Relaxed point defects in Na2SnSi3O9 (P63/m)

Each is one defect in a periodic cell, named by the atoms that it adds and removes. Nearby atoms may have rearranged, and its site needn't be the most stable one. Unless it was free, the lattice is the bulk crystal's, which may come from another functional.

One interstitial Sn atom (Na12O54Si18Sn7, charge +2), loosely relaxed in r2SCAN:
91
Lattice="0 0 10.0339 9.8945 5.7126 0 0 11.4251 0" pbc="T T T"
Sn 3.26 5.696 -0.001
Na 9.878 9.461 0.526
Na 3.309 9.51 0.602
O 2.348 4.224 1.122
O 2.56 7.231 1.121
O 9.127 7.22 1.128
O 5.676 10.031 1.125
O 1.646 11.238 1.12
O 8.327 11.308 1.126
O 4.946 5.619 1.165
O 5.834 12.883 1.218
O 8.958 15.686 1.151
O 1.749 2.098 2.503
O 4.173 2.818 2.498
Si 2.652 3.465 2.503
O 0.562 6.148 2.509
O 7.059 6.232 2.495
Si 5.421 6.363 2.512
Si 1.759 7.258 2.508
Si 8.3 7.303 2.503
O 5.086 7.954 2.515
O 1.087 8.759 2.525
O 7.603 8.787 2.501
Si 6.05 9.285 2.504
O 3.695 11.64 2.514
Si 2.055 11.925 2.502
Si 8.835 11.933 2.509
Si 4.841 12.735 2.507
O 8.522 13.576 2.508
Sn 6.613 14.663 2.491
Si 9.463 14.989 2.514
O 5.839 12.895 3.791
O 2.357 4.22 3.888
O 4.97 5.611 3.863
O 2.58 7.216 3.882
O 9.116 7.221 3.886
O 5.679 10.044 3.876
O 1.629 11.236 3.877
O 8.33 11.309 3.893
O 8.941 15.687 3.871
Na 3.304 9.509 4.378
Na 9.885 9.46 4.484
Sn 3.271 5.687 5.014
Sn 9.887 5.716 5.035
Na 6.55 4.627 5.085
Sn 6.64 11.406 5.053
Na 6.497 7.824 5.637
Na 3.278 1.922 5.666
Na 0.023 7.616 5.658
O 0.963 1.42 6.14
O 4.101 4.172 6.128
O 1.593 5.805 6.143
O 8.168 5.835 6.144
O 4.915 11.526 6.143
O 7.556 12.849 6.144
O 4.248 7.095 6.155
O 0.734 9.899 6.16
O 7.382 9.877 6.152
Si 0.598 2.162 7.521
O 1.527 3.516 7.526
Si 4.886 4.099 7.525
Si 1.143 5.108 7.52
Si 7.767 5.124 7.527
O 6.119 5.192 7.521
Si 3.864 7.859 7.522
O 2.308 8.365 7.519
O 8.933 8.355 7.517
O 4.803 9.215 7.518
Si 1.595 9.844 7.521
Si 8.225 9.828 7.52
Si 4.447 10.819 7.519
O 2.811 10.942 7.522
O 9.407 10.944 7.514
Si 7.176 13.584 7.526
O 5.612 14.059 7.532
O 8.093 14.953 7.524
O 0.96 1.414 8.898
O 4.103 4.183 8.923
O 1.587 5.809 8.897
O 8.162 5.831 8.914
O 4.246 7.102 8.895
O 0.731 9.897 8.879
O 7.392 9.875 8.893
O 4.918 11.52 8.897
O 7.561 12.845 8.905
Na 3.277 1.918 9.375
Na 0.026 7.618 9.395
Na 6.494 7.833 9.415
Na 6.512 4.655 9.956
Sn 9.89 5.713 10.011
Sn 6.642 11.4 9.991

One interstitial Sn atom (Na12O54Si18Sn7, charge +3, atomic moments summing to 0.8 μB), loosely relaxed in r2SCAN:
91
Lattice="0 0 10.0339 9.8945 5.7126 0 0 11.4251 0" pbc="T T T"
Sn 3.322 5.594 0.018
Na 2.189 8.593 0.092
Na 9.89 9.509 0.501
Na 6.894 4.36 0.572
Sn 3.994 10.989 0.724
O 2.345 4.026 0.998
O 8.55 11.393 1.037
O 1.956 11.791 1.026
O 5.806 9.983 1.093
O 4.955 5.494 1.209
O 9.32 7.33 1.189
O 5.527 12.535 1.168
O 2.523 6.882 1.34
O 9.122 15.946 1.288
O 7.124 6.205 2.27
O 1.043 8.694 2.341
O 8.402 13.66 2.314
O 5.132 7.91 2.41
O 4.316 3.063 2.48
Si 2.775 3.618 2.5
Si 5.489 6.312 2.487
Si 8.339 7.279 2.48
O 7.634 8.771 2.505
Si 8.769 12.079 2.511
Si 9.401 14.968 2.525
Si 6.08 9.217 2.558
Si 2.072 12.181 2.644
Si 4.993 13.044 2.639
Si 1.726 7.222 2.678
O 3.737 11.923 2.759
O 1.83 2.319 2.925
O 0.452 6.22 2.869
O 2.49 4.648 3.664
O 1.488 11.164 3.69
O 8.085 11.292 3.708
O 5.589 10.061 3.823
O 9.051 7.15 3.904
O 5.875 13.042 3.946
O 5.16 5.757 3.961
O 2.559 7.414 4.037
O 9.002 15.515 3.992
Na 0.084 3.89 4.256
Na 3.263 9.588 4.422
Na 6.626 3.862 4.501
Sn 3.391 5.82 5.042
Sn 6.583 11.445 5.027
Sn 9.856 17.08 5.03
Na 0.13 7.685 5.589
Na 6.631 7.507 5.652
Na 3.386 1.974 5.755
O 1.04 1.391 6.022
O 4.083 4.203 6.076
O 1.65 5.817 6.138
O 7.297 9.937 6.15
O 7.601 12.828 6.14
O 8.253 5.837 6.234
O 0.849 9.93 6.188
O 4.889 11.535 6.188
O 4.289 7.136 6.286
O 8.924 8.362 7.284
Si 0.573 2.15 7.355
Si 8.241 9.83 7.434
O 5.62 14.089 7.415
O 1.526 3.49 7.485
Si 4.916 4.147 7.452
Si 1.188 5.1 7.49
O 6.106 5.261 7.496
Si 4.451 10.801 7.533
O 9.437 10.943 7.519
Si 7.178 13.627 7.463
Si 7.732 5.127 7.569
Si 3.877 7.882 7.634
O 4.822 9.231 7.629
Si 1.615 9.895 7.584
O 8.111 14.965 7.55
O 2.322 8.413 7.675
O 2.84 10.986 7.678
O 0.855 1.409 8.755
O 4.077 4.193 8.819
O 1.629 5.773 8.895
O 7.49 9.815 8.882
O 7.516 12.894 8.872
O 8.103 5.797 9
O 0.782 9.954 8.977
O 4.988 11.467 8.966
O 4.178 7.178 9.055
Na 9.713 12.903 9.329
Na 2.773 2.464 9.35
Na 6.492 7.658 9.448
Sn 9.881 5.815 9.992
Sn 6.898 11.389 9.96

O in place of one Na atom (Na11O55Si18Sn6, charge -1), loosely relaxed in r2SCAN:
90
Lattice="0 0 10.0339 9.8945 5.7126 0 0 11.4251 0" pbc="T T T"
Sn 3.267 5.827 0.013
Na 6.573 3.861 0.423
Na 3.273 9.343 0.428
O 5.523 13.016 0.971
O 9.134 15.412 1.04
O 2.541 4.293 1.127
O 5.003 5.583 1.057
O 5.452 10.073 1.104
O 9.188 11.348 1.116
O 9.237 6.944 1.17
O 1.799 11.19 1.178
O 2.445 7.223 1.283
O 7.702 11.459 1.469
O 7.541 8.664 2.056
O 1.887 2.168 2.346
Si 6.021 9.217 2.346
O 7.083 6.136 2.441
Si 5.456 6.285 2.436
Si 8.293 7.241 2.423
O 5.088 7.871 2.383
Si 2.781 3.535 2.51
Si 2.178 12 2.517
Si 4.992 12.958 2.498
Si 9.423 14.946 2.565
O 4.326 3.011 2.727
O 3.805 11.847 2.711
Si 8.953 11.97 2.681
O 8.566 13.566 2.726
Si 1.826 7.374 2.761
O 1.111 8.855 2.791
O 0.66 6.306 3.109
O 6.063 12.809 3.678
O 8.896 15.913 3.733
O 5.004 5.59 3.817
O 5.829 9.843 3.824
O 2.353 4.239 3.891
O 8.988 7.379 3.872
O 1.631 11.475 3.939
O 2.81 7.344 4.035
O 8.437 11.151 3.979
Na 6.528 15.175 4.267
Na 3.437 9.771 4.372
Na 0.109 3.762 4.469
Sn 3.351 5.632 5.029
Sn 9.78 5.829 4.994
Sn 6.67 11.337 4.956
Na 3.161 1.873 5.548
Na 0.065 7.369 5.594
Na 6.503 7.669 5.673
O 4.882 11.525 5.944
O 0.779 1.615 6.108
O 4.184 4.052 6.051
O 0.505 9.972 6.147
O 1.645 5.628 6.171
O 8.098 5.872 6.159
O 7.354 9.862 6.211
O 7.477 12.799 6.155
O 4.323 6.829 6.357
O 2.261 8.337 7.102
O 4.712 9.211 7.223
O 2.729 10.919 7.15
Si 1.552 9.799 7.344
Si 4.356 10.807 7.291
Si 4.889 4.131 7.505
Si 7.743 5.082 7.521
Si 3.798 7.864 7.459
O 9.401 10.956 7.514
Si 7.136 13.568 7.526
O 8.078 14.906 7.476
Si 0.508 2.159 7.605
Si 1.142 5.093 7.606
O 6.121 5.192 7.633
Si 8.17 9.889 7.595
O 5.587 14.075 7.646
O 1.457 3.49 7.772
O 8.854 8.392 7.764
O 4.735 11.453 8.705
O 0.965 1.212 8.813
O 3.93 4.354 8.766
O 8.313 5.684 8.9
O 1.585 5.938 8.894
O 0.986 9.749 8.86
O 7.279 10.005 8.926
O 7.491 12.827 8.919
O 3.978 7.445 9.004
Na 2.801 2.468 9.611
Na 9.83 13.22 9.607
Na 7.622 7.843 9.699
Sn 6.326 11.475 9.927
Sn 0.134 11.217 10.017

O in place of one Na atom (Na11O55Si18Sn6, charge -2, atomic moments summing to 0.9 μB), loosely relaxed in r2SCAN:
90
Lattice="0 0 10.0339 9.8945 5.7126 0 0 11.4251 0" pbc="T T T"
Sn 3.2 5.657 0.014
Sn 6.384 11.541 0.014
Na 3.243 9.136 0.502
Na 6.709 15.242 0.564
O 5.359 10.012 0.932
O 2.574 4.005 1.04
O 5.426 13.091 1.048
O 4.899 5.489 1.128
O 9.281 7.056 1.108
O 9.056 15.608 1.07
O 9.426 11.308 1.153
O 1.857 11.409 1.166
O 2.363 7.012 1.302
O 7.326 11.322 1.792
O 7.558 8.682 2.017
O 7.089 6.129 2.244
O 5.127 7.918 2.235
Si 6.051 9.322 2.231
Si 8.283 7.246 2.34
Si 5.464 6.34 2.369
O 8.448 13.556 2.468
Si 9.35 14.915 2.504
Si 2.801 3.554 2.557
O 1.054 8.831 2.558
Si 8.767 11.903 2.564
Si 2.173 12.038 2.612
Si 4.999 13.005 2.606
Si 1.719 7.333 2.747
O 1.854 2.217 2.767
O 3.8 11.9 2.829
O 4.327 3.054 2.894
O 0.49 6.403 3.207
O 5.781 9.856 3.744
O 2.402 4.543 3.751
O 8.925 7.287 3.818
O 6.022 12.887 3.84
O 8.87 15.751 3.804
O 5.128 5.79 3.855
O 1.574 11.304 3.912
O 2.763 7.446 3.98
O 8.404 11.198 4.038
Na 0.137 3.71 4.194
Na 6.453 3.841 4.36
Na 3.456 9.733 4.368
Sn 3.427 5.802 5.003
Sn 9.744 5.761 4.984
Sn 6.624 11.282 4.963
Na 6.565 7.611 5.482
Na 9.715 12.607 5.473
Na 3.268 13.31 5.556
O 4.828 11.369 5.949
O 0.737 1.584 6.04
O 4.26 4.19 5.985
O 8.027 5.847 6.098
O 1.772 5.736 6.178
O 7.313 9.764 6.187
O 4.405 7.04 6.309
O 0.506 10.086 6.307
O 7.436 12.595 6.346
O 2.323 8.411 7.166
O 9.455 10.934 7.301
O 2.764 10.977 7.339
Si 4.391 10.845 7.42
O 8.033 14.898 7.384
Si 0.534 2.159 7.539
Si 4.905 4.16 7.472
Si 1.191 5.069 7.517
Si 7.747 5.081 7.495
Si 3.839 7.899 7.547
Si 1.585 9.843 7.451
Si 8.192 9.912 7.529
O 5.559 14.083 7.523
O 1.517 3.47 7.567
O 4.744 9.266 7.611
Si 7.109 13.561 7.58
O 6.127 5.21 7.706
O 8.897 8.428 7.767
O 3.904 4.28 8.707
O 4.866 11.696 8.692
O 1.018 1.244 8.761
O 8.393 5.705 8.823
O 1.533 5.817 8.89
O 7.381 10.169 8.889
O 3.93 7.274 9.022
O 1.036 9.744 8.978
O 7.462 13.019 9.073
Na 3.212 2.106 9.521
Na 7.668 7.95 9.657
Na 9.862 13.068 9.682
Sn 0.176 11.291 10.011

O in place of one Si atom (Na12O55Si17Sn6, charge -2), loosely relaxed in r2SCAN:
90
Lattice="0 0 10.0339 9.8945 5.7126 0 0 11.4251 0" pbc="T T T"
Sn 3.391 5.747 0.019
Sn 9.874 5.708 0.011
Sn 6.584 11.446 0.021
Na 6.577 15.099 0.607
Na 9.774 9.51 0.679
Na 3.428 9.808 0.891
O 9.008 7.215 1.034
O 2.5 4.358 1.124
O 5.118 5.593 1.131
O 2.578 7.291 1.127
O 5.85 9.842 1.053
O 8.307 11.369 1.126
O 8.904 15.683 1.122
O 5.688 12.93 1.151
O 1.612 11.229 1.274
O 3.605 2.432 2.464
O 0.847 2.992 2.483
Si 2.337 3.512 2.505
O 0.518 6.216 2.5
O 7.18 6.206 2.548
Si 5.562 6.284 2.52
Si 1.736 7.312 2.499
Si 8.402 7.322 2.521
O 5.179 7.875 2.536
O 0.957 8.752 2.511
O 7.697 8.795 2.532
Si 6.119 9.227 2.52
O 4.096 11.228 2.495
O 1.393 12 2.51
Si 8.777 12.039 2.505
Si 4.742 12.658 2.498
O 8.366 13.619 2.506
Si 9.301 14.969 2.509
O 1.612 11.216 3.737
O 2.498 4.264 3.946
O 5.082 5.546 3.871
O 2.578 7.251 3.868
O 8.303 11.376 3.886
O 5.663 12.946 3.858
O 8.911 15.677 3.901
O 9.049 7.222 3.992
O 5.837 9.868 3.975
Na 3.43 9.831 4.121
Na 9.79 9.511 4.311
Na 6.607 15.098 4.397
Sn 3.37 5.719 4.996
Sn 6.58 11.469 4.994
Sn 9.883 17.126 5.012
Na 3.279 2.087 5.242
Na 6.714 7.739 5.485
Na 0.113 7.615 5.571
O 4.312 7.124 6.149
O 0.796 9.889 6.147
O 4.902 11.546 6.148
O 7.553 12.898 6.12
O 0.99 1.395 6.156
O 4.089 4.182 6.166
O 1.669 5.846 6.152
O 8.21 5.824 6.167
O 7.429 9.985 6.163
Si 0.637 2.169 7.525
O 1.547 3.536 7.525
Si 4.914 4.114 7.536
Si 1.219 5.137 7.524
Si 7.74 5.123 7.527
O 6.116 5.216 7.523
Si 3.93 7.885 7.516
O 2.36 8.366 7.531
O 8.977 8.416 7.51
O 4.83 9.255 7.499
Si 1.631 9.837 7.529
Si 8.266 9.899 7.527
Si 4.446 10.846 7.521
O 2.817 10.945 7.531
O 9.477 11.002 7.541
Si 7.199 13.605 7.525
O 5.643 14.075 7.534
O 8.126 14.957 7.537
O 0.976 1.412 8.909
O 4.111 4.18 8.923
O 8.204 5.83 8.886
O 1.698 5.852 8.881
O 4.329 7.138 8.887
O 0.786 9.896 8.904
O 7.434 9.954 8.898
O 4.904 11.521 8.907
O 7.557 12.865 8.911
Na 0.118 7.604 9.455
Na 6.703 7.716 9.588
Na 3.279 2.034 9.825

O in place of one Si atom (Na12O55Si17Sn6, charge -1, atomic moments summing to 0.9 μB), loosely relaxed in r2SCAN:
90
Lattice="0 0 10.0339 9.8945 5.7126 0 0 11.4251 0" pbc="T T T"
Sn 3.392 5.755 0.018
Sn 6.595 11.443 0.011
Na 6.595 15.081 0.626
Na 9.73 9.49 0.687
Na 3.481 9.713 0.872
O 2.513 4.367 1.142
O 5.127 5.603 1.119
O 9.034 7.188 1.054
O 2.594 7.306 1.125
O 5.863 9.852 1.069
O 8.31 11.385 1.129
O 8.968 15.714 1.12
O 5.674 12.905 1.151
O 1.642 11.291 1.334
O 3.581 2.381 2.459
O 0.886 2.928 2.462
Si 2.368 3.503 2.504
O 0.522 6.243 2.493
Si 5.558 6.274 2.52
Si 1.751 7.322 2.495
Si 8.394 7.29 2.528
O 5.2 7.874 2.547
O 1.001 8.786 2.515
O 7.722 8.777 2.54
Si 6.149 9.22 2.524
O 4.047 11.205 2.493
O 1.148 11.865 2.512
Si 8.781 12.065 2.503
Si 4.738 12.629 2.494
O 8.383 13.653 2.498
Si 9.337 14.986 2.509
O 7.18 6.179 2.567
O 1.648 11.288 3.688
O 5.655 12.923 3.846
O 2.487 4.245 3.947
O 5.063 5.529 3.859
O 2.592 7.253 3.863
O 8.314 11.403 3.887
O 8.973 15.704 3.903
O 9.096 7.205 3.974
O 5.852 9.884 3.962
Na 3.473 9.701 4.1
Na 9.785 9.51 4.292
Na 6.609 15.084 4.386
Sn 3.362 5.712 4.994
Sn 6.593 11.474 5.002
Sn 9.841 5.716 5.08
Na 3.332 2.109 5.281
Na 6.607 7.776 5.54
Na 0.093 7.569 5.592
O 4.295 7.129 6.141
O 0.795 9.91 6.145
O 4.913 11.555 6.147
O 7.549 12.92 6.119
O 0.999 1.388 6.161
O 4.08 4.182 6.165
O 1.669 5.843 6.151
O 8.151 5.847 6.165
O 7.439 9.989 6.163
Si 0.648 2.179 7.528
O 1.562 3.535 7.526
Si 4.893 4.117 7.542
Si 1.227 5.138 7.527
Si 7.692 5.14 7.528
O 6.076 5.237 7.536
Si 3.918 7.89 7.51
O 2.347 8.377 7.525
O 8.99 8.417 7.508
O 4.829 9.253 7.482
Si 1.64 9.853 7.527
Si 8.276 9.9 7.529
Si 4.456 10.848 7.515
O 2.826 10.956 7.521
O 9.485 11.004 7.549
Si 7.189 13.618 7.529
O 5.63 14.082 7.547
O 8.103 14.983 7.544
O 0.986 1.414 8.914
O 4.092 4.183 8.928
O 1.704 5.852 8.884
O 8.164 5.863 8.875
O 4.319 7.157 8.888
O 0.801 9.921 8.911
O 7.447 9.948 8.903
O 4.911 11.509 8.908
O 7.557 12.877 8.913
Na 0.108 7.561 9.44
Na 6.628 7.733 9.553
Na 3.355 2.081 9.789
Sn 9.838 5.724 9.98

O in place of one Si atom (Na12O55Si17Sn6, charge -3, atomic moments summing to 0.9 μB), loosely relaxed in r2SCAN:
90
Lattice="0 0 10.0339 9.8945 5.7126 0 0 11.4251 0" pbc="T T T"
Sn 3.396 5.746 0.013
Sn 6.554 11.454 0.036
Na 6.627 15.123 0.608
Na 9.698 9.454 0.678
Na 3.411 9.825 0.88
O 1.805 11.373 0.88
O 8.981 7.174 1.03
O 2.505 4.378 1.147
O 5.14 5.594 1.117
O 2.622 7.294 1.13
O 5.873 9.818 1.052
O 8.295 11.399 1.138
O 8.975 15.696 1.111
O 5.692 12.957 1.151
O 3.586 2.414 2.472
O 0.835 2.968 2.455
Si 2.32 3.501 2.504
O 0.533 6.256 2.484
Si 5.57 6.264 2.521
Si 1.774 7.327 2.494
Si 8.421 7.286 2.533
O 1.048 8.799 2.513
O 7.714 8.769 2.536
Si 6.138 9.211 2.524
O 4.166 11.212 2.487
O 1.421 11.77 2.491
Si 8.793 12.078 2.504
Si 4.748 12.666 2.495
O 8.432 13.667 2.503
Si 9.387 15.017 2.506
O 7.187 6.171 2.579
O 5.202 7.858 2.551
O 5.061 5.506 3.848
O 5.681 12.971 3.843
O 2.451 4.256 3.949
O 2.61 7.235 3.861
O 8.311 11.416 3.886
O 8.989 15.7 3.901
O 9.046 7.207 4.013
O 5.869 9.857 3.979
Na 3.419 9.861 4.12
O 1.826 11.4 4.15
Na 9.787 9.485 4.294
Na 6.656 15.135 4.403
Sn 3.362 5.697 4.998
Sn 0.063 11.414 5.046
Sn 6.557 11.491 4.98
Na 3.042 1.822 5.097
Na 6.83 7.735 5.483
Na 0.023 7.622 5.569
O 1.654 5.896 6.149
O 4.34 7.096 6.141
O 4.88 11.54 6.143
O 7.518 12.915 6.117
O 0.94 1.464 6.2
O 4.075 4.18 6.164
O 8.219 5.795 6.157
O 0.719 9.799 6.187
O 7.414 10.046 6.166
Si 0.594 2.254 7.535
O 1.498 3.616 7.526
Si 4.893 4.108 7.537
Si 7.748 5.112 7.525
Si 1.196 5.21 7.53
O 6.118 5.195 7.529
Si 3.957 7.868 7.503
O 2.388 8.331 7.519
O 8.928 8.484 7.498
O 4.838 9.249 7.476
Si 1.606 9.772 7.522
Si 8.243 9.97 7.532
Si 4.417 10.833 7.512
O 2.783 10.903 7.52
O 9.45 11.084 7.549
Si 7.164 13.605 7.532
O 5.612 14.065 7.552
O 8.103 14.94 7.557
O 0.912 1.519 8.914
O 4.081 4.196 8.912
O 8.224 5.823 8.877
O 1.683 5.905 8.894
O 4.36 7.13 8.879
O 0.725 9.819 8.862
O 7.43 9.992 8.912
O 4.878 11.49 8.909
O 7.525 12.858 8.913
Na 0.034 7.623 9.451
Na 6.774 7.683 9.595
Na 3.043 1.777 9.977
Sn 0.04 11.422 10.012

Na in place of one O atom (Na13O53Si18Sn6, charge +1), loosely relaxed in r2SCAN:
90
Lattice="0 0 10.0339 9.8945 5.7126 0 0 11.4251 0" pbc="T T T"
Sn 9.681 5.633 0.003
Sn 3.424 5.818 0.012
Sn 6.804 11.537 0.254
Na 6.614 3.964 0.446
Na 3.358 9.751 0.705
Na 9.102 9.431 0.896
O 5.18 5.76 1.071
O 8.841 7.127 1.141
O 2.545 7.272 1.144
O 5.686 13.172 1.061
O 2.563 4.449 1.244
O 1.454 11.256 1.163
O 8.748 15.699 1.199
O 5.66 10.208 1.408
O 0.203 6.221 2.027
O 1.749 2.247 2.18
O 3.691 11.906 2.231
Si 1.502 7.23 2.37
O 0.863 8.738 2.4
Si 2.066 12.065 2.398
Si 8.479 12.083 2.421
O 5.019 7.95 2.549
O 7.538 8.751 2.545
Si 4.899 12.985 2.463
Si 2.675 3.568 2.579
Si 5.362 6.352 2.567
Si 8.204 7.238 2.623
Si 9.231 14.992 2.559
Si 5.981 9.275 2.667
O 8.248 13.679 2.718
O 4.181 2.993 2.808
O 6.967 6.209 2.915
O 4.631 5.554 3.74
O 8.197 11.241 3.78
O 5.782 12.752 3.776
O 2.089 4.176 3.939
O 2.093 7.07 3.865
O 9.224 7.283 3.854
O 1.78 11.514 3.882
O 9.033 15.774 3.949
O 5.662 9.822 4.152
Na 6.455 3.768 4.261
Na 3.054 9.453 4.511
Na 9.753 9.532 4.547
Sn 0.087 0.079 5.039
Sn 3.055 5.656 5.003
Sn 6.539 11.416 5.088
Na 3.242 1.88 5.522
Na 0.014 7.743 5.555
Na 6.362 7.922 5.776
O 3.905 4.156 6.146
O 4 7.114 6.082
O 1.026 10.024 6.124
O 7.538 12.852 6.112
O 0.998 1.546 6.151
O 1.409 5.711 6.187
O 4.811 11.604 6.217
O 8.375 5.977 6.253
O 7.248 10.085 6.451
O 6.079 5.272 7.201
O 4.772 9.191 7.344
O 8.102 14.991 7.326
Si 4.881 4.184 7.421
Si 7.706 5.145 7.437
Si 0.47 2.17 7.528
Si 3.804 7.875 7.489
O 8.841 8.444 7.457
Si 7.206 13.63 7.484
O 5.632 14.135 7.487
Si 1.103 5.117 7.646
Si 1.633 9.909 7.62
Si 4.52 10.794 7.587
O 2.264 8.388 7.66
Si 8.182 9.916 7.742
O 1.413 3.508 7.791
O 9.384 11.019 7.806
O 2.894 10.929 7.884
O 4.335 7.16 8.833
O 0.596 9.907 8.849
O 0.687 1.332 8.881
O 4.176 4.247 8.89
O 7.941 5.679 8.946
O 1.744 5.857 8.911
O 5.227 11.353 8.918
O 7.572 12.974 8.917
O 7.557 9.848 9.243
Na 4.452 13.378 9.257
Na 0.187 7.633 9.363
Na 6.572 7.487 9.589
Na 1.913 2.847 9.911

Na in place of one O atom (Na13O53Si18Sn6, charge +2, atomic moments summing to 0.5 μB), loosely relaxed in r2SCAN:
90
Lattice="0 0 10.0339 9.8945 5.7126 0 0 11.4251 0" pbc="T T T"
Sn 9.698 5.628 0.009
Sn 3.417 5.848 0.001
Sn 6.593 11.492 0.038
Na 6.61 4.018 0.426
Na 3.256 9.629 0.73
Na 9.085 9.443 0.928
O 5.184 5.815 1.042
O 5.761 13.094 1.004
O 2.509 7.312 1.112
O 8.783 15.624 1.15
O 8.883 7.121 1.16
O 1.467 11.227 1.179
O 2.565 4.51 1.275
O 5.764 10.282 1.433
O 1.821 2.244 2.141
O 0.227 6.208 2.096
O 3.729 11.885 2.221
Si 1.538 7.236 2.392
Si 2.1 12.059 2.391
Si 4.958 12.944 2.424
Si 5.375 6.392 2.543
O 5.041 8.001 2.496
O 0.884 8.736 2.481
O 7.58 8.775 2.541
Si 2.756 3.556 2.55
Si 8.232 7.253 2.631
Si 9.255 15.015 2.556
O 4.286 2.993 2.662
Si 6.032 9.296 2.676
Si 8.59 12.118 2.658
O 8.279 13.691 2.797
O 6.976 6.243 2.891
O 4.664 5.574 3.713
O 5.867 12.713 3.712
O 2.158 7.028 3.857
O 9.231 7.312 3.875
O 8.279 11.22 3.94
O 1.797 11.54 3.885
O 8.989 15.869 3.88
O 2.216 4.083 3.964
O 5.704 9.827 4.16
Na 6.483 3.892 4.253
Na 3.006 9.455 4.496
Na 0.019 3.725 4.611
Sn 0.081 0.085 5.028
Sn 3.111 5.615 5.005
Sn 6.518 11.428 5.128
Na 3.177 1.917 5.518
Na 0.059 7.658 5.654
Na 6.35 7.929 5.809
O 0.962 1.559 6.147
O 4.013 7.067 6.101
O 0.934 9.953 6.062
O 7.507 12.892 6.111
O 3.953 4.116 6.153
O 1.443 5.672 6.162
O 4.771 11.666 6.168
O 8.398 5.939 6.289
O 7.156 10.122 6.542
O 6.096 5.246 7.226
O 4.677 9.22 7.239
O 8.105 14.96 7.435
Si 0.45 2.164 7.536
Si 4.893 4.169 7.452
Si 7.72 5.126 7.478
Si 3.761 7.878 7.465
O 8.817 8.456 7.475
Si 4.393 10.809 7.477
Si 7.192 13.615 7.512
Si 1.114 5.108 7.627
O 2.208 8.369 7.616
Si 1.559 9.885 7.553
O 5.627 14.115 7.608
Si 8.186 9.937 7.742
O 2.779 10.961 7.707
O 9.391 11.027 7.747
O 1.403 3.5 7.782
O 4.3 7.232 8.84
O 0.584 9.913 8.825
O 0.682 1.342 8.894
O 4.16 4.277 8.903
O 1.727 5.847 8.907
O 5.008 11.331 8.877
O 7.575 12.847 8.898
O 7.94 5.682 8.981
O 7.584 9.899 9.274
Na 4.275 13.398 9.296
Na 0.226 7.66 9.364
Na 6.53 7.392 9.617
Na 1.786 2.954 9.937

Na in place of one Sn atom (Na13O54Si18Sn5, charge -3), loosely relaxed in r2SCAN:
90
Lattice="0 0 10.0339 9.8945 5.7126 0 0 11.4251 0" pbc="T T T"
Na 9.892 5.712 0.001
Sn 6.593 11.42 0.056
Na 2.527 9.349 0.446
Na 0.537 3.216 0.47
Na 6.831 4.57 0.473
O 2.446 4.294 1.133
O 4.96 5.701 1.138
O 2.485 7.172 1.13
O 2.021 11.362 1.147
O 8.949 7.47 1.164
O 5.732 9.963 1.185
O 8.271 11.412 1.201
O 5.752 12.883 1.19
O 8.835 15.428 1.157
O 1.851 2.211 2.514
Si 2.779 3.565 2.522
O 7.052 6.218 2.545
Si 5.415 6.343 2.535
Si 1.694 7.237 2.523
O 0.985 8.718 2.536
Si 2.249 12.023 2.549
O 4.348 3.123 2.594
O 0.528 6.098 2.596
Si 8.253 7.366 2.563
O 5.014 7.923 2.617
Si 5.936 9.276 2.613
Si 8.79 11.931 2.62
Si 5.058 13.073 2.616
Si 9.284 14.892 2.558
O 7.448 8.762 2.877
O 3.852 12.031 2.905
O 8.487 13.497 2.898
O 2.33 4.32 3.868
O 4.976 5.562 3.869
O 2.582 7.24 3.863
O 9.146 7.242 3.906
O 5.5 10.098 3.927
O 8.313 11.144 3.941
O 1.675 11.308 3.88
O 5.99 13.056 3.929
O 8.944 15.743 3.891
Na 0.075 3.714 4.446
Na 6.645 3.923 4.44
Na 3.172 9.512 4.421
Sn 0 0.002 5.019
Sn 3.293 5.71 5.012
Sn 6.598 11.433 5.021
Na 6.727 7.631 5.618
Na 3.253 13.225 5.59
Na 9.819 13.424 5.59
O 0.955 1.4 6.139
O 3.903 4.089 6.106
O 1.579 5.996 6.095
O 4.393 7.047 6.104
O 0.747 9.899 6.129
O 8.218 5.831 6.152
O 7.304 9.906 6.175
O 4.912 11.577 6.162
O 7.563 12.821 6.166
O 1.408 3.643 7.143
O 6.04 5.111 7.131
O 2.444 8.378 7.16
Si 4.834 4.069 7.418
Si 1.104 5.209 7.417
Si 3.956 7.864 7.42
O 4.878 9.218 7.419
O 9.365 11.042 7.436
O 5.544 14.019 7.437
Si 0.609 2.247 7.473
Si 7.644 5.118 7.485
O 8.908 8.424 7.488
Si 1.638 9.774 7.473
Si 8.198 9.904 7.51
Si 4.477 10.797 7.499
O 2.84 10.921 7.497
Si 7.112 13.575 7.512
O 8.04 14.93 7.521
O 4.14 4.256 8.845
O 1.621 5.732 8.835
O 4.163 7.173 8.846
O 1.052 1.71 8.876
O 7.873 5.78 8.885
O 0.94 9.667 8.871
O 7.413 9.967 8.908
O 4.937 11.442 8.893
O 7.445 12.844 8.9
Na 7.356 7.789 9.592
Na 3.061 12.572 9.557
Na 9.351 13.922 9.565
Sn 3.301 5.721 9.978
